Relaxed structures: R-3m NaYS2(10-14) on Pm-3m BaSnO3(100)

1 cell of NaYS2(10-14) on 2 of BaSnO3(100), with [1-210] along [010]; the film is strained by +4.2% and +3.2% in the plane and −1.5% along its normal. The learned potential PET-MAD placed the film on the substrate, for up to three pairs of terminations. DFT then relaxed up to 6 Å on each side of the interface, with the rest of the substrate held and the rest of the film rigid, and the same atoms of each slab alone.

The strained slab of R-3m NaYS2(10-14) alone (7 Na, 14 S and 7 Y atoms), relaxed in r2SCAN+rVV10:
28
Lattice="4.1233 0 0 0 8.2465 0 0 0 30.24" pbc="T T F"
S 2.068 6.249 6.718
S 2.066 1.666 6.846
Na 0.01 4.055 6.802
Y 0.004 8.004 6.966
Na 2.065 5.983 9.546
Y 2.066 1.899 9.551
S 0.003 3.76 9.621
S 0.004 8.235 9.582
S 2.067 1.994 12.302
Y 0.005 3.876 12.347
Na 0.005 7.998 12.348
S 2.065 5.761 12.395
Na 2.066 1.775 15.12
S 0.005 4.017 15.073
Y 2.066 5.899 15.118
S 0.003 7.784 15.166
S 2.067 6.04 17.845
S 2.065 1.561 17.938
Na 0.005 3.798 17.891
Y 0.005 7.922 17.89
S 0.005 8.039 20.618
Y 2.067 1.652 20.688
S 0.003 3.565 20.661
Na 2.066 5.822 20.69
Y 0.005 3.799 23.274
S 2.068 1.884 23.392
Na 0.01 7.758 23.443
S 2.068 5.549 23.522

The interface (10 Ba, 7 Na, 30 O, 14 S, 10 Sn and 7 Y atoms), relaxed in r2SCAN+rVV10:
78
Lattice="4.1233 0 0 0 8.2465 0 0 0 51.2" pbc="T T F"
O 4.122 2.059 6.645
O 2.064 4.122 6.645
O 4.122 6.182 6.645
O 2.064 8.245 6.645
Sn 2.06 2.06 6.663
Sn 2.06 6.184 6.663
Ba 4.122 4.12 8.636
Ba 4.122 8.243 8.636
O 2.062 2.061 8.69
O 2.062 6.184 8.69
O 0.001 2.061 10.746
O 2.064 4.122 10.746
O 0.001 6.184 10.746
O 2.064 8.245 10.746
Sn 2.062 2.06 10.751
Sn 2.062 6.183 10.751
Ba 0 0 12.806
O 2.062 2.062 12.806
Ba 0 4.123 12.806
O 2.062 6.185 12.806
O 2.062 0 14.868
O 0 2.062 14.868
Sn 2.062 2.062 14.868
O 2.062 4.123 14.868
O 0 6.185 14.868
Sn 2.062 6.185 14.868
Ba 0 0 16.929
O 2.062 2.062 16.929
Ba 0 4.123 16.929
O 2.062 6.185 16.929
O 2.062 0 18.991
O 0 2.062 18.991
Sn 2.062 2.062 18.991
O 2.062 4.123 18.991
O 0 6.185 18.991
Sn 2.062 6.185 18.991
Ba 0 0.018 21.027
Ba 0 4.106 21.027
O 2.062 6.185 21.036
O 2.062 2.062 21.066
O 0 6.18 22.998
O 2.062 0.023 23.078
O 2.062 4.101 23.081
Sn 2.062 6.185 23.083
O 0 2.064 23.162
Sn 2.062 2.062 23.18
Ba 0 4.212 24.979
Ba 0 8.157 24.978
O 2.062 6.184 25.107
O 2.062 2.066 25.345
Y 2.062 2.025 27.689
Na 2.062 6.249 27.831
S 0 0.207 27.916
S 0 3.954 27.92
S 2.062 2.192 30.503
Y 0 4.037 30.646
S 2.062 5.934 30.668
Na 0 8.215 30.655
S 0 4.176 33.347
Na 2.062 1.933 33.394
Y 2.062 6.058 33.392
S 4.122 7.943 33.441
S 2.062 6.199 36.119
S 2.06 1.72 36.212
Na 0 3.957 36.165
Y 0 8.081 36.164
Y 2.062 1.858 38.935
Na 2.062 5.98 38.936
S 0 8.223 38.89
S 4.122 3.743 38.983
S 2.062 1.974 41.663
Y 0.001 3.834 41.734
S 2.061 5.747 41.706
Na 0 8.005 41.736
Y 2.062 5.981 44.319
S 0.002 4.066 44.437
Na 2.067 1.693 44.488
S 0.002 7.731 44.567
